Relaxed structures from a DFT study of SiC adsorbed on Si-terminated NiSi2(111)

They can include metastable forms and reference structures, such as a clean host or a free molecule. Learned potentials proposed many of the starting structures, and made any amorphous part.

A slab (CNi36Si73), relaxed in rev-vdW-DF2 with the first 54 atoms held:
110
Lattice="11.5344 0 0 -5.7672 9.9891 0 0 0 25" pbc="T T F"
Si 0 2.22 6
Si 3.845 2.22 6
Si 7.69 2.22 6
Si -1.922 5.55 6
Si 1.922 5.55 6
Si 5.767 5.55 6
Si -3.845 8.879 6
Si 0 8.879 6
Si 3.845 8.879 6
Ni 1.922 1.11 6.785
Ni 5.767 1.11 6.785
Ni 9.612 1.11 6.785
Ni 0 4.44 6.785
Ni 3.845 4.44 6.785
Ni 7.69 4.44 6.785
Ni -1.922 7.769 6.785
Ni 1.922 7.769 6.785
Ni 5.767 7.769 6.785
Si 0 0 7.57
Si 3.845 0 7.57
Si 7.69 0 7.57
Si -1.922 3.33 7.57
Si 1.922 3.33 7.57
Si 5.767 3.33 7.57
Si -3.845 6.659 7.57
Si 0 6.659 7.57
Si 3.845 6.659 7.57
Si 1.922 1.11 9.139
Si 5.767 1.11 9.139
Si 9.612 1.11 9.139
Si 0 4.44 9.139
Si 3.845 4.44 9.139
Si 7.69 4.44 9.139
Si -1.922 7.769 9.139
Si 1.922 7.769 9.139
Si 5.767 7.769 9.139
Ni 0 0 9.924
Ni 3.845 0 9.924
Ni 7.69 0 9.924
Ni -1.922 3.33 9.924
Ni 1.922 3.33 9.924
Ni 5.767 3.33 9.924
Ni -3.845 6.659 9.924
Ni 0 6.659 9.924
Ni 3.845 6.659 9.924
Si 0 2.22 10.709
Si 3.845 2.22 10.709
Si 7.69 2.22 10.709
Si -1.922 5.55 10.709
Si 1.922 5.55 10.709
Si 5.767 5.55 10.709
Si -3.845 8.879 10.709
Si 0 8.879 10.709
Si 3.845 8.879 10.709
Si -1.891 3.315 12.272
Si 1.956 3.314 12.273
Si 5.802 3.322 12.277
Si -3.812 6.642 12.272
Si 0.035 6.64 12.273
Si 3.889 6.64 12.276
Si -5.733 9.971 12.272
Si -1.893 9.972 12.274
Si 1.953 9.971 12.275
Ni 0.034 2.202 13.054
Ni 3.882 2.205 13.061
Ni 7.724 2.206 13.059
Ni -1.889 5.53 13.059
Ni 1.967 5.534 13.063
Ni 5.813 5.536 13.092
Ni -3.816 8.859 13.06
Ni 0.03 8.858 13.051
Ni 3.885 8.859 13.059
Si 1.958 1.091 13.841
Si 5.805 1.088 13.849
Si 9.649 1.091 13.844
Si 0.038 4.421 13.842
Si -1.896 7.744 13.847
Si 1.959 7.753 13.849
Si 3.886 4.422 13.867
Si 7.738 4.41 13.888
Si 5.799 7.761 13.886
Si 0.055 2.196 15.419
Si 3.903 2.202 15.446
Si 7.733 2.197 15.44
Si -1.869 5.524 15.444
Si 1.984 5.527 15.445
Si -0.016 8.815 15.412
Si 3.897 8.843 15.439
Si -3.788 8.854 15.445
Si 5.835 5.531 15.48
Ni 1.984 1.093 16.134
Ni 5.811 1.057 16.149
Ni 9.67 1.086 16.119
Ni 0.066 4.417 16.136
Ni 3.916 4.425 16.172
Ni 7.756 4.395 16.21
Ni -1.901 7.723 16.162
Ni 1.95 7.751 16.15
Ni 5.814 7.764 16.208
Si 1.983 3.306 16.886
Si 5.82 3.277 16.916
Si -3.801 6.628 16.917
Si 0.043 6.632 16.906
Si 3.877 6.646 16.914
Si -1.878 9.954 16.912
Si -1.837 3.323 16.962
Si 1.858 9.898 16.976
Si -5.679 9.981 16.959
C 8.87 0.627 17.999
Si 10.306 1.451 18.601

A slab (CNi36Si73), relaxed in rev-vdW-DF2 with the first 54 atoms held:
110
Lattice="11.5344 0 0 -5.7672 9.9891 0 0 0 25" pbc="T T F"
Si 0 2.22 6
Si 3.845 2.22 6
Si 7.69 2.22 6
Si -1.922 5.55 6
Si 1.922 5.55 6
Si 5.767 5.55 6
Si -3.845 8.879 6
Si 0 8.879 6
Si 3.845 8.879 6
Ni 1.922 1.11 6.785
Ni 5.767 1.11 6.785
Ni 9.612 1.11 6.785
Ni 0 4.44 6.785
Ni 3.845 4.44 6.785
Ni 7.69 4.44 6.785
Ni -1.922 7.769 6.785
Ni 1.922 7.769 6.785
Ni 5.767 7.769 6.785
Si 0 0 7.57
Si 3.845 0 7.57
Si 7.69 0 7.57
Si -1.922 3.33 7.57
Si 1.922 3.33 7.57
Si 5.767 3.33 7.57
Si -3.845 6.659 7.57
Si 0 6.659 7.57
Si 3.845 6.659 7.57
Si 1.922 1.11 9.139
Si 5.767 1.11 9.139
Si 9.612 1.11 9.139
Si 0 4.44 9.139
Si 3.845 4.44 9.139
Si 7.69 4.44 9.139
Si -1.922 7.769 9.139
Si 1.922 7.769 9.139
Si 5.767 7.769 9.139
Ni 0 0 9.924
Ni 3.845 0 9.924
Ni 7.69 0 9.924
Ni -1.922 3.33 9.924
Ni 1.922 3.33 9.924
Ni 5.767 3.33 9.924
Ni -3.845 6.659 9.924
Ni 0 6.659 9.924
Ni 3.845 6.659 9.924
Si 0 2.22 10.709
Si 3.845 2.22 10.709
Si 7.69 2.22 10.709
Si -1.922 5.55 10.709
Si 1.922 5.55 10.709
Si 5.767 5.55 10.709
Si -3.845 8.879 10.709
Si 0 8.879 10.709
Si 3.845 8.879 10.709
Si -1.893 3.314 12.274
Si 1.956 3.309 12.272
Si 5.793 3.318 12.275
Si -3.826 6.641 12.273
Si 3.873 6.634 12.279
Si 0.036 6.651 12.276
Si -5.757 9.969 12.271
Si -1.9 9.979 12.283
Si 1.95 9.982 12.271
Ni 0.033 2.193 13.039
Ni 7.717 2.217 13.049
Ni -1.895 5.54 13.045
Ni -3.837 8.864 13.05
Ni 3.877 2.204 13.07
Ni 1.948 5.522 13.069
Ni 5.808 5.528 13.09
Ni 0.035 8.876 13.057
Ni 3.857 8.854 13.07
Si 1.94 1.094 13.846
Si 0.023 4.399 13.848
Si -1.899 7.769 13.822
Si 5.824 1.11 13.875
Si 9.633 1.102 13.854
Si 3.876 4.424 13.87
Si 7.737 4.413 13.903
Si 1.938 7.738 13.887
Si 5.787 7.751 13.869
Si 0.012 2.161 15.445
Si 3.916 2.186 15.44
Si -1.872 5.547 15.386
Si -3.813 8.851 15.43
Si 0.042 8.91 15.433
Si 7.767 2.202 15.479
Si 1.964 5.513 15.461
Si 5.846 5.516 15.48
Si 3.852 8.802 15.452
Ni 9.642 0.996 16.107
Ni 1.991 1.069 16.127
Ni 0.049 4.359 16.118
Ni -1.873 7.758 16.11
Ni 5.815 1.106 16.178
Ni 3.915 4.415 16.176
Ni 7.784 4.434 16.237
Ni 1.908 7.717 16.217
Ni 5.796 7.736 16.174
Si 2.022 3.258 16.898
Si 5.829 3.305 16.918
Si 3.867 6.637 16.915
Si -3.784 6.675 16.918
Si -5.728 9.981 16.888
Si -1.876 9.961 16.89
Si 1.962 9.959 16.925
Si -0.032 6.666 16.991
Si -1.883 3.959 17.537
C -0.469 5.187 17.983
Si 0.266 3.602 18.576
